Relaxed structures from a DFT study of Zr at the Σ3 (110) twist grain boundary in bcc Mo

They can include metastable forms and reference structures, such as a clean host or a free molecule. Learned potentials proposed many of the starting structures, and made any amorphous part.

A periodic cell (Mo155Zr), relaxed in r2SCAN with the first 24 atoms held:
156
Lattice="7.7178 5.4573 0 -7.7178 5.4573 0 -1.2939 -1.0299 29.1011" pbc="T T T"
Mo -3.859 4.106 0.008
Mo 3.859 4.106 0.008
Mo -3.859 6.834 0.008
Mo 3.859 6.834 0.008
Mo -1.278 2.285 0.075
Mo 1.276 3.164 0.08
Mo -1.278 5.014 0.075
Mo 6.44 5.014 0.075
Mo -6.442 5.892 0.08
Mo 1.276 5.893 0.08
Mo -1.278 7.742 0.075
Mo 1.276 8.621 0.08
Mo -3.873 1.317 26.81
Mo 1.288 2.204 26.816
Mo -3.873 4.046 26.81
Mo 3.845 4.046 26.81
Mo -6.43 4.932 26.816
Mo 1.288 4.933 26.816
Mo -3.873 6.774 26.81
Mo 1.288 7.661 26.816
Mo -1.293 0.379 26.88
Mo -1.293 3.108 26.88
Mo -1.293 5.836 26.88
Mo -1.293 8.565 26.88
Mo 0 1.363 2.283
Mo 2.575 2.278 2.268
Mo -2.573 3.181 2.27
Mo 0 4.092 2.282
Mo -5.143 5.006 2.27
Mo 2.575 5.006 2.269
Mo -2.574 5.91 2.269
Mo 5.144 5.91 2.268
Mo 0 6.82 2.283
Mo 2.575 7.735 2.269
Mo -2.574 8.639 2.269
Mo 0 9.548 2.282
Mo -1.288 2.278 4.494
Mo 1.288 3.181 4.495
Mo -3.859 4.094 4.489
Mo 3.859 4.094 4.488
Mo -1.288 5.007 4.496
Mo 6.43 5.006 4.495
Mo -6.43 5.91 4.493
Mo 1.287 5.91 4.493
Mo -3.859 6.822 4.489
Mo 3.859 6.823 4.49
Mo -1.288 7.736 4.494
Mo 1.288 8.639 4.495
Mo -0.001 1.367 6.721
Mo 2.574 2.275 6.72
Mo -2.577 3.187 6.721
Mo -0.001 4.096 6.72
Mo -5.144 5.004 6.723
Mo 2.575 5.004 6.722
Mo -2.576 5.916 6.717
Mo 5.142 5.916 6.718
Mo -0.001 6.824 6.722
Mo 2.574 7.731 6.719
Mo -2.577 8.643 6.72
Mo -0.001 9.552 6.72
Mo -1.288 2.28 8.946
Mo 1.286 3.185 8.945
Mo -3.861 4.096 8.946
Mo 3.857 4.096 8.949
Mo -1.29 5.008 8.949
Mo 6.428 5.008 8.946
Mo -6.433 5.913 8.946
Mo 1.286 5.914 8.944
Mo -1.29 7.736 8.945
Mo 1.287 8.643 8.949
Mo -3.862 6.823 8.954
Mo 3.858 6.827 8.954
Mo -0.002 1.371 11.153
Mo 2.576 2.287 11.168
Mo -2.575 3.184 11.181
Mo 0.002 4.104 11.156
Mo -5.149 5.01 11.183
Mo 2.572 5.011 11.169
Mo -2.578 5.913 11.173
Mo 5.137 5.907 11.166
Mo -0.002 6.828 11.16
Mo 2.572 7.738 11.173
Mo -2.578 8.639 11.169
Mo -0.007 9.55 11.155
Mo -1.301 2.313 13.333
Mo -6.418 5.889 13.334
Mo 1.278 3.189 13.363
Mo -3.859 4.081 13.436
Mo 3.856 4.082 13.433
Mo -1.281 5.034 13.373
Mo 6.433 5.014 13.355
Mo 1.279 5.911 13.371
Mo -3.854 6.816 13.436
Mo 3.851 6.806 13.437
Mo -1.282 7.751 13.366
Mo 1.277 8.627 13.378
Zr -0.007 1.316 15.657
Mo -2.638 2.236 15.749
Mo 2.579 3.108 15.749
Mo -0.004 4.109 15.678
Mo 5.129 4.927 15.742
Mo -2.593 4.951 15.744
Mo 2.577 5.825 15.748
Mo -0.006 6.77 15.682
Mo -2.588 7.67 15.741
Mo -0.008 9.433 15.684
Mo -5.137 3.085 15.75
Mo -5.092 5.802 15.754
Mo -1.287 8.564 17.95
Mo -1.31 0.374 17.985
Mo 1.298 2.222 17.985
Mo -1.297 3.12 17.956
Mo -3.864 4.024 17.978
Mo 3.855 4.024 17.956
Mo -6.434 4.933 17.953
Mo 1.276 4.946 17.95
Mo -1.296 5.85 17.957
Mo -3.86 6.752 17.963
Mo 3.851 6.752 17.963
Mo 1.284 7.66 17.957
Mo -0.007 1.298 20.174
Mo -2.579 2.217 20.183
Mo -5.152 3.112 20.176
Mo 2.564 3.113 20.165
Mo -0.012 4.033 20.171
Mo -2.577 4.941 20.178
Mo 5.144 4.94 20.166
Mo -5.149 5.837 20.181
Mo 2.567 5.839 20.174
Mo -0.007 6.756 20.169
Mo -2.577 7.671 20.175
Mo -0.003 9.479 20.171
Mo -1.291 0.39 22.407
Mo -3.863 1.3 22.399
Mo 1.276 2.205 22.401
Mo -1.292 3.119 22.408
Mo -3.864 4.03 22.406
Mo 3.854 4.031 22.407
Mo -6.44 4.933 22.402
Mo 1.278 4.932 22.398
Mo -1.292 5.847 22.409
Mo -3.865 6.761 22.399
Mo 1.277 7.662 22.403
Mo -1.292 8.576 22.404
Mo -0.008 1.302 24.62
Mo -2.576 2.205 24.623
Mo -5.153 3.12 24.61
Mo 2.565 3.121 24.609
Mo -7.727 4.032 24.622
Mo -0.008 4.031 24.622
Mo -2.577 4.935 24.621
Mo 5.141 4.934 24.62
Mo -5.153 5.85 24.612
Mo 2.564 5.85 24.613
Mo -0.008 6.76 24.619
Mo -2.576 7.662 24.625

A periodic cell (Mo155Zr), relaxed in r2SCAN with the first 24 atoms held:
156
Lattice="7.7178 5.4573 0 -7.7178 5.4573 0 -1.2939 -1.0299 29.1011" pbc="T T T"
Mo -3.859 4.106 0.008
Mo 3.859 4.106 0.008
Mo -3.859 6.834 0.008
Mo 3.859 6.834 0.008
Mo -1.278 2.285 0.075
Mo 1.276 3.164 0.08
Mo -1.278 5.014 0.075
Mo 6.44 5.014 0.075
Mo -6.442 5.892 0.08
Mo 1.276 5.893 0.08
Mo -1.278 7.742 0.075
Mo 1.276 8.621 0.08
Mo -3.873 1.317 26.81
Mo 1.288 2.204 26.816
Mo -3.873 4.046 26.81
Mo 3.845 4.046 26.81
Mo -6.43 4.932 26.816
Mo 1.288 4.933 26.816
Mo -3.873 6.774 26.81
Mo 1.288 7.661 26.816
Mo -1.293 0.379 26.88
Mo -1.293 3.108 26.88
Mo -1.293 5.836 26.88
Mo -1.293 8.565 26.88
Mo 0 1.362 2.284
Mo 2.574 2.277 2.268
Mo -2.574 3.181 2.27
Mo 0 4.091 2.282
Mo -5.143 5.005 2.27
Mo 2.575 5.006 2.27
Mo -2.573 5.91 2.266
Mo 5.144 5.91 2.269
Mo 0 6.819 2.284
Mo 2.574 7.734 2.266
Mo -2.574 8.638 2.27
Mo 0 9.548 2.283
Mo -1.287 2.276 4.496
Mo 1.288 3.182 4.494
Mo -3.859 4.093 4.483
Mo 3.858 4.093 4.487
Mo -1.288 5.004 4.497
Mo 6.429 5.005 4.495
Mo -6.431 5.91 4.495
Mo 1.288 5.91 4.493
Mo -3.861 6.82 4.491
Mo 3.86 6.824 4.491
Mo -1.289 7.733 4.494
Mo 1.288 8.639 4.496
Mo -0.001 1.365 6.717
Mo 2.577 2.28 6.717
Mo -2.575 3.185 6.73
Mo 0.003 4.1 6.718
Mo -5.145 5.003 6.732
Mo 2.576 5.005 6.719
Mo -2.578 5.911 6.724
Mo 5.139 5.908 6.715
Mo -0.001 6.822 6.723
Mo 2.576 7.734 6.725
Mo -2.578 8.64 6.718
Mo -0.005 9.546 6.717
Mo -1.313 2.292 8.91
Mo 1.295 3.196 8.944
Mo 3.857 4.095 8.944
Mo 6.419 4.993 8.945
Mo -6.409 5.898 8.911
Mo 1.291 5.919 8.948
Mo -1.294 7.728 8.949
Mo -3.861 4.094 8.962
Mo -1.29 5.014 8.954
Mo -3.855 6.823 8.956
Mo 3.852 6.823 8.956
Mo 1.287 8.633 8.953
Zr -0.001 1.367 11.175
Mo 2.619 2.298 11.185
Mo -2.586 3.187 11.19
Mo -0.006 4.144 11.176
Mo -5.136 5.002 11.191
Mo 2.582 5.018 11.189
Mo -2.578 5.912 11.188
Mo 5.096 5.891 11.185
Mo -0.002 6.826 11.172
Mo 2.574 7.735 11.189
Mo -2.585 8.629 11.188
Mo 0.003 9.506 11.175
Mo -1.31 2.294 13.438
Mo 1.282 3.178 13.401
Mo -1.276 5.032 13.386
Mo 6.432 5.024 13.397
Mo -6.412 5.909 13.442
Mo 1.279 5.908 13.399
Mo -1.282 7.749 13.393
Mo 1.273 8.626 13.392
Mo -3.862 4.082 13.46
Mo 3.857 4.081 13.472
Mo -3.853 6.812 13.461
Mo 3.85 6.808 13.463
Mo -0.006 1.313 15.701
Mo -0.003 4.042 15.7
Mo -0.005 6.769 15.695
Mo -0.007 9.498 15.699
Mo -2.594 2.221 15.766
Mo -5.148 3.1 15.76
Mo 2.574 3.097 15.763
Mo -2.58 4.939 15.752
Mo 5.132 4.942 15.756
Mo -5.135 5.818 15.771
Mo 2.575 5.827 15.767
Mo -2.586 7.672 15.76
Mo -1.293 0.387 17.955
Mo 1.281 2.209 17.955
Mo -1.289 3.114 17.957
Mo -3.863 4.024 17.967
Mo 3.855 4.024 17.965
Mo -6.44 4.94 17.956
Mo 1.278 4.939 17.954
Mo -1.29 5.844 17.954
Mo -3.86 6.753 17.968
Mo 3.852 6.752 17.968
Mo 1.278 7.668 17.954
Mo -1.289 8.572 17.954
Mo -0.007 1.299 20.169
Mo -2.575 2.212 20.176
Mo -5.153 3.115 20.174
Mo 2.565 3.115 20.175
Mo -0.006 4.028 20.168
Mo -2.575 4.94 20.175
Mo 5.142 4.939 20.176
Mo -5.152 5.843 20.175
Mo 2.565 5.844 20.174
Mo -0.007 6.757 20.168
Mo -2.575 7.669 20.175
Mo -0.008 9.485 20.168
Mo -1.292 0.389 22.407
Mo -3.864 1.302 22.401
Mo 1.277 2.205 22.401
Mo -1.292 3.118 22.408
Mo -3.864 4.031 22.402
Mo 3.854 4.031 22.401
Mo -6.441 4.934 22.401
Mo 1.277 4.934 22.401
Mo -1.291 5.847 22.407
Mo -3.863 6.759 22.402
Mo 1.277 7.663 22.401
Mo -1.292 8.575 22.407
Mo -0.008 1.303 24.621
Mo -2.576 2.205 24.621
Mo -5.153 3.121 24.61
Mo 2.565 3.121 24.61
Mo -7.726 4.031 24.621
Mo -0.008 4.031 24.621
Mo -2.577 4.934 24.621
Mo 5.141 4.934 24.621
Mo -5.153 5.85 24.61
Mo 2.565 5.85 24.609
Mo -0.008 6.76 24.621
Mo -2.577 7.663 24.621

A slab (Mo155Zr), relaxed in r2SCAN with the first 24 atoms held:
156
Lattice="7.7178 5.4573 0 -7.7178 5.4573 0 0 0 39.62" pbc="T T F"
Mo 1.286 2.173 17.513
Mo -3.873 4.019 17.513
Mo 3.845 4.019 17.513
Mo -6.432 4.901 17.513
Mo 1.286 4.902 17.513
Mo -3.873 6.747 17.513
Mo 3.845 6.748 17.513
Mo 1.286 7.63 17.513
Mo -1.294 3.096 17.575
Mo -1.294 5.824 17.575
Mo 6.424 5.825 17.575
Mo -1.294 8.553 17.575
Mo 2.565 3.096 19.814
Mo -5.153 5.824 19.814
Mo 2.565 5.825 19.814
Mo 2.565 8.553 19.814
Mo -0.017 2.171 19.882
Mo -2.57 4.021 19.882
Mo 5.148 4.021 19.882
Mo -0.017 4.9 19.882
Mo -2.57 6.75 19.882
Mo 5.148 6.75 19.882
Mo -0.017 7.628 19.882
Mo -0.017 10.357 19.882
Mo -0.007 1.278 6.502
Mo -2.578 2.185 6.502
Mo 2.567 3.096 6.503
Mo -0.007 4.007 6.502
Mo -2.578 4.914 6.502
Mo 5.14 4.913 6.502
Mo -5.151 5.825 6.503
Mo 2.566 5.824 6.503
Mo -0.006 6.736 6.502
Mo -2.578 7.642 6.502
Mo 2.567 8.553 6.503
Mo -0.007 9.464 6.502
Mo 1.28 2.186 8.621
Mo -1.293 3.096 8.622
Mo -3.865 4.005 8.621
Mo 3.853 4.005 8.621
Mo -6.438 4.915 8.621
Mo 1.28 4.915 8.621
Mo -1.293 5.825 8.622
Mo 6.425 5.824 8.622
Mo -3.865 6.734 8.621
Mo 3.853 6.734 8.621
Mo 1.28 7.644 8.621
Mo -1.293 8.553 8.622
Mo -0.008 1.276 10.859
Mo -2.578 2.187 10.859
Mo 2.566 3.096 10.86
Mo -0.008 4.005 10.859
Mo -2.578 4.915 10.859
Mo 5.14 4.915 10.859
Mo -5.152 5.825 10.86
Mo 2.566 5.824 10.86
Mo -0.008 6.734 10.859
Mo -2.578 7.644 10.859
Mo 2.566 8.553 10.86
Mo -0.008 9.462 10.859
Mo 1.278 2.183 13.091
Mo -1.293 3.096 13.098
Mo -3.864 4.008 13.091
Mo 3.854 4.008 13.091
Mo -6.44 4.912 13.091
Mo 1.278 4.912 13.091
Mo -1.293 5.825 13.098
Mo 6.425 5.824 13.098
Mo -3.864 6.737 13.091
Mo 3.854 6.737 13.091
Mo 1.278 7.641 13.091
Mo -1.293 8.553 13.098
Mo -0.008 1.279 15.316
Mo -2.578 2.184 15.316
Mo 2.566 3.096 15.305
Mo -0.009 4.008 15.316
Mo -2.578 4.913 15.316
Mo 5.14 4.913 15.316
Mo -5.152 5.825 15.305
Mo 2.566 5.825 15.305
Mo -0.008 6.736 15.316
Mo -2.578 7.641 15.316
Mo 2.566 8.553 15.305
Mo -0.009 9.465 15.316
Mo 1.281 1.28 22.076
Mo -1.293 3.096 22.089
Mo 1.281 4.008 22.08
Mo -3.868 4.913 22.076
Mo 3.849 4.912 22.075
Mo -1.294 5.824 22.091
Mo 6.424 5.825 22.091
Mo 1.282 6.738 22.076
Mo -3.869 7.641 22.079
Mo 3.85 7.641 22.08
Mo -1.294 8.553 22.088
Mo 1.282 9.465 22.079
Mo -0.006 2.184 24.305
Mo 2.565 3.095 24.297
Mo -2.581 4.008 24.305
Mo 5.137 4.009 24.306
Mo -0.004 4.914 24.3
Mo -5.152 5.825 24.302
Mo 2.566 5.825 24.301
Mo -2.582 6.736 24.303
Mo 5.135 6.736 24.3
Mo -0.006 7.64 24.306
Mo 2.566 8.554 24.297
Mo -0.005 10.37 24.303
Mo 1.283 1.275 26.536
Mo -1.293 3.096 26.524
Mo 1.28 4.001 26.536
Mo -3.869 4.917 26.536
Mo 3.851 4.915 26.53
Mo -1.296 5.823 26.538
Mo 6.427 5.827 26.538
Mo 1.281 6.735 26.53
Mo -3.868 7.644 26.536
Mo 3.851 7.648 26.536
Mo -1.293 8.553 26.532
Mo 1.282 9.463 26.536
Mo -0.006 2.185 28.774
Mo 2.568 3.095 28.761
Mo -2.581 4.007 28.774
Mo 5.137 4.001 28.763
Mo -0.01 4.912 28.755
Mo -5.152 5.825 28.765
Mo 2.566 5.825 28.752
Mo -2.581 6.739 28.761
Mo 5.141 6.737 28.755
Mo -0.006 7.649 28.763
Mo 2.563 8.555 28.761
Mo -0.006 10.369 28.761
Mo 1.27 1.278 30.999
Mo -1.293 3.096 30.998
Mo 1.282 4.012 30.996
Mo -3.856 4.914 30.999
Mo 3.858 4.918 30.984
Mo -1.287 5.832 30.998
Mo 6.419 5.818 30.998
Mo 1.274 6.732 30.984
Mo -3.881 7.622 31.031
Mo 3.849 7.638 30.996
Mo -1.293 8.553 30.982
Mo 1.295 9.485 31.031
Mo -0.013 2.188 33.12
Mo 2.549 3.173 33.127
Mo -2.573 4.004 33.12
Mo 5.133 4.02 33.14
Mo -0.006 4.921 33.127
Mo 2.566 5.825 33.12
Mo 5.137 6.729 33.127
Mo -2.493 6.757 33.126
Mo -0.002 7.63 33.14
Mo 2.583 8.477 33.127
Mo -0.093 10.351 33.126
Zr -5.152 5.825 33.498
